Relaxed surfaces of Sc11Te16 (P2/m)

Miller indices refer to the conventional cell with roughly a = 7.1 Å, b = 16.5 Å, c = 7.1 Å, beta = 109.5°. A slab's termination, or an adsorbate's site, needn't be the most stable one. Unless it was free, the lattice is the bulk crystal's, which may come from another functional.

A (141) slab (44 Sc and 64 Te atoms), relaxed in r2SCAN+rVV10:
108
Lattice="11.6059 0 0 0.0691 23.3028 0 0 0 23.7244" pbc="T T F"
Te 5.807 2.977 7.103
Te 8.806 11.599 7.093
Te 2.907 17.486 7.14
Te 0.12 20.35 7.117
Te 11.581 8.746 7.176
Te 8.715 0.058 7.398
Te 0.015 2.81 7.421
Te 2.91 5.778 7.398
Te 8.702 5.827 7.447
Te 5.804 8.653 7.385
Te 2.85 11.53 7.447
Te 5.863 14.573 7.416
Te 11.601 14.551 7.445
Te 8.767 17.358 7.383
Te 5.789 20.277 7.437
Te 2.933 23.274 7.38
Sc 2.976 2.864 7.683
Sc 8.645 2.886 7.678
Sc 5.808 5.762 7.717
Sc 2.791 8.725 7.697
Sc 8.787 8.822 7.675
Sc 11.606 11.567 7.692
Sc 8.7 14.442 7.707
Sc 5.743 17.438 7.686
Sc 0.122 17.545 7.667
Sc 2.938 20.289 7.663
Sc 11.636 23.182 7.709
Sc 8.73 23.204 10.243
Sc 5.781 8.7 10.34
Sc 5.799 14.498 10.267
Sc 8.724 17.42 10.315
Sc 5.84 20.373 10.326
Sc 2.966 23.229 10.322
Sc 11.594 2.881 10.407
Sc 2.866 5.782 10.363
Sc 8.729 5.828 10.42
Te 11.603 5.787 10.408
Sc 2.909 11.647 10.355
Te 5.822 11.594 10.392
Sc 0.054 14.521 10.402
Te 2.933 14.549 10.398
Te 8.761 20.333 10.381
Te 5.851 23.291 10.377
Te 2.951 2.863 10.471
Te 8.638 2.87 10.488
Te 5.794 5.776 10.521
Te 2.866 8.68 10.488
Te 8.713 8.729 10.46
Te 11.592 11.62 10.501
Te 8.72 14.501 10.509
Te 5.817 17.422 10.49
Te 11.649 17.453 10.452
Te 2.911 20.331 10.469
Te 11.647 23.241 10.511
Te 5.779 2.875 13.214
Te 11.609 8.694 13.234
Te 8.706 11.616 13.215
Te 5.834 14.496 13.223
Te 2.954 17.436 13.236
Te 11.632 20.341 13.203
Te 8.788 23.246 13.236
Te 11.575 2.825 13.348
Te 2.909 5.785 13.256
Te 8.665 5.783 13.343
Te 5.778 8.664 13.273
Te 2.887 11.567 13.327
Sc 5.767 11.595 13.322
Te 11.604 14.522 13.332
Te 8.713 17.388 13.264
Te 5.823 20.329 13.316
Sc 8.698 20.289 13.304
Sc 5.832 23.235 13.318
Te 2.869 23.253 13.254
Sc 2.855 2.887 13.403
Sc 11.586 5.743 13.399
Sc 8.702 8.696 13.41
Sc 2.912 14.469 13.37
Sc 11.645 17.416 13.384
Sc 2.954 20.334 13.362
Sc 8.697 2.913 13.481
Sc 11.627 11.618 13.457
Sc 5.79 2.934 16.015
Sc 0.077 8.678 16.039
Sc 8.726 11.674 16.017
Sc 5.82 14.55 16.032
Sc 8.639 17.294 16.049
Sc 3.03 17.391 16.027
Sc 11.618 20.354 16.007
Sc 8.782 23.23 16.047
Sc 2.844 23.252 16.041
Sc 2.882 5.828 16.061
Sc 5.698 8.572 16.057
Te 5.736 0.003 16.304
Te 2.887 2.843 16.345
Te 8.642 2.755 16.327
Te 0.031 5.839 16.288
Te 8.659 8.758 16.341
Te 11.563 11.543 16.308
Te 5.825 11.565 16.279
Te 2.97 14.586 16.277
Te 11.622 17.464 16.34
Te 2.91 20.338 16.327
Te 8.724 20.289 16.277
Te 5.845 17.37 16.548
Te 5.7 5.766 16.608
Te 2.913 8.63 16.584
Te 8.62 14.517 16.631
Te 11.619 23.139 16.621

A (10-1) slab (22 Sc and 32 Te atoms), relaxed in r2SCAN+rVV10 with the first 27 atoms held:
54
Lattice="8.2589 0 0 0 16.4374 0 0 0 23.661" pbc="T T F"
Sc 0 0 10.399
Sc 4.129 0 10.399
Te 2.059 2.054 10.389
Te 6.2 2.054 10.408
Sc 4.129 4.118 10.399
Te 2.046 6.165 10.394
Te 6.213 6.165 10.404
Sc 4.129 8.219 10.399
Te 2.046 10.272 10.394
Te 6.213 10.272 10.404
Sc 4.129 12.319 10.399
Te 2.059 14.383 10.389
Te 6.2 14.383 10.408
Te 4.175 0 13.316
Te 8.238 0 13.285
Sc 2.077 2.007 13.3
Te 0.005 4.099 13.281
Te 4.148 4.099 13.32
Sc 2.077 6.103 13.3
Sc 6.206 6.104 13.3
Te 0.007 8.219 13.253
Te 4.147 8.219 13.347
Sc 2.077 10.334 13.3
Sc 6.206 10.333 13.3
Te 0.005 12.339 13.281
Te 4.148 12.339 13.32
Sc 2.077 14.43 13.3
Te 8.145 4.199 7.016
Te 8.145 12.239 7.016
Te 0.005 8.219 7.074
Te 4.05 8.219 7.309
Te 4.207 0 7.416
Te 4.134 4.164 7.385
Te 4.134 12.273 7.385
Te 8.255 0 7.478
Sc 6.232 1.979 7.63
Sc 1.942 6.058 7.642
Sc 6.214 6.16 7.635
Sc 6.214 10.277 7.635
Sc 1.942 10.379 7.642
Sc 6.232 14.459 7.63
Sc 4.328 0 16.106
Sc 8.241 0 16.102
Sc 8.24 4.152 16.073
Sc 0.013 8.219 16.064
Sc 8.24 12.285 16.073
Te 2.018 6.15 16.204
Te 6.235 6.16 16.178
Te 2.018 10.287 16.204
Te 6.235 10.277 16.178
Te 2.105 2.007 16.27
Te 2.105 14.43 16.27
Te 6.294 2.008 16.631
Te 6.294 14.429 16.631

A (010) slab (11 Sc and 16 Te atoms), relaxed in r2SCAN+rVV10 with the first 13 atoms held:
27
Lattice="7.1082 0 0 2.3385 6.7423 0 0 0 29.2927" pbc="T T F"
Sc 1.169 3.371 11.511
Te 5.911 1.676 11.558
Te 3.535 5.067 11.558
Te 2.35 1.669 13.603
Sc 4.723 3.371 13.622
Te 7.097 5.074 13.603
Sc 3.554 0 15.608
Sc 1.169 3.371 15.607
Te 5.923 1.667 15.669
Te 3.524 5.075 15.669
Te 2.326 1.654 17.723
Sc 4.723 3.371 17.723
Te 7.12 5.089 17.723
Te 6.038 1.772 7.367
Te 3.409 4.97 7.367
Sc 1.169 3.371 7.834
Sc 0 0 9.405
Sc 4.723 3.371 9.441
Te 2.426 1.583 9.562
Te 7.021 5.159 9.562
Te 5.989 1.585 19.715
Te 3.458 5.157 19.715
Sc 3.554 0 19.913
Sc 1.169 3.371 19.903
Sc 4.723 3.371 21.422
Te 2.478 1.771 21.933
Te 6.968 4.971 21.933

A (121) slab (33 Sc and 48 Te atoms), relaxed in r2SCAN+rVV10:
81
Lattice="11.6059 0 0 0.0346 18.3956 0 0 0 25.9776" pbc="T T F"
Te 8.959 8.726 6.997
Te 2.717 8.969 7.376
Sc 11.556 8.608 7.835
Te 6.039 15.196 7.895
Te 0.017 5.918 8.312
Te 5.783 6.302 8.33
Te 11.401 15.498 8.268
Sc 8.76 6.466 8.534
Sc 2.838 6.411 8.611
Sc 8.633 15.105 8.724
Te 8.73 12.418 9.207
Te 2.887 12.838 9.153
Te 2.913 3.571 9.25
Te 8.655 3.629 9.277
Sc 5.872 12.891 9.387
Sc 11.543 12.925 9.477
Sc 5.783 3.666 9.572
Te 5.775 0.818 9.778
Te 11.57 0.928 10.13
Sc 2.874 10.093 10.095
Te 5.78 10.056 10.177
Te 11.564 10.103 10.237
Sc 2.943 0.9 10.323
Sc 8.591 0.987 10.333
Te 2.891 16.52 11.033
Sc 11.566 16.564 11.002
Sc 5.772 7.306 11.12
Te 8.635 16.606 11.129
Te 8.69 7.346 11.214
Te 2.856 7.326 11.256
Sc 2.879 13.711 11.96
Sc 2.848 4.561 12.053
Sc 8.689 4.607 12.122
Te 11.575 4.556 12.13
Te 5.792 13.753 12.077
Te 11.572 13.78 12.137
Te 5.765 4.575 12.229
Te 2.853 10.971 12.919
Te 2.945 1.769 12.975
Te 8.557 1.795 13.003
Sc 11.554 1.782 12.989
Sc 5.768 10.98 12.989
Sc 11.571 10.98 12.989
Te 8.683 10.989 13.059
Te 5.772 17.385 13.748
Te 11.571 8.18 13.841
Te 11.568 17.403 13.848
Te 5.745 8.207 13.9
Sc 2.848 17.353 13.856
Sc 8.689 17.398 13.924
Sc 8.658 8.249 14.017
Te 8.681 14.634 14.722
Te 2.902 5.353 14.849
Te 2.847 14.614 14.764
Te 8.646 5.44 14.945
Sc 5.765 14.654 14.857
Sc 11.577 5.395 14.975
Sc 2.911 2.577 15.645
Sc 8.559 2.664 15.655
Te 11.579 11.856 15.741
Te 11.539 2.636 15.847
Te 5.757 11.903 15.801
Sc 8.663 11.867 15.883
Te 5.727 2.746 16.2
Sc 5.754 18.294 16.406
Sc 11.599 9.035 16.501
Sc 5.665 9.069 16.59
Te 2.882 18.33 16.7
Te 8.623 18.388 16.727
Te 8.649 9.122 16.824
Te 2.807 9.541 16.771
Sc 2.904 6.855 17.254
Sc 2.777 15.494 17.444
Sc 8.698 15.548 17.366
Te 5.754 15.658 17.648
Te 0.136 6.461 17.709
Te 11.52 16.042 17.666
Te 5.498 6.764 18.083
Sc 11.587 13.351 18.143
Te 8.82 12.991 18.602
Te 2.577 13.234 18.981
